Relaxed surfaces of KZr3N4 (R-3m)

Miller indices refer to the conventional cell with roughly a = 3.3 Å, c = 35.1 Å. A slab's termination, or an adsorbate's site, needn't be the most stable one. Unless it was free, the lattice is the bulk crystal's, which may come from another functional.

A (0001) slab (2 K, 8 N and 6 Zr atoms), relaxed in r2SCAN:
16
Lattice="3.2775 0 0 0 5.6769 0 0 0 27.3162" pbc="T T F"
K 0 5.604 7.9
N 1.639 0.918 9.912
N 0 3.815 9.971
Zr 0 1.912 10.823
Zr 1.639 4.724 10.908
N 0 0.007 12.384
N 1.639 2.826 12.355
Zr 1.639 0.946 13.658
Zr 0 3.785 13.658
N 0 1.885 14.932
N 1.639 4.743 14.961
Zr 1.639 2.845 16.408
Zr 0 5.657 16.493
N 0 3.754 17.345
N 1.639 0.975 17.404
K 0 1.965 19.416

A (0001) slab with K beyond the crystal's formula (2 K, 4 N and 3 Zr atoms), relaxed in r2SCAN:
9
Lattice="3.2775 0 0 -1.6388 2.8384 0 0 0 27.3162" pbc="T T F"
K 0 0 7.934
N 1.639 0.946 9.882
Zr 0 1.892 10.94
N 0 0 12.339
Zr 1.639 0.946 13.658
N 0 1.892 14.978
Zr 0 0 16.376
N 1.639 0.946 17.434
K 0 1.892 19.382
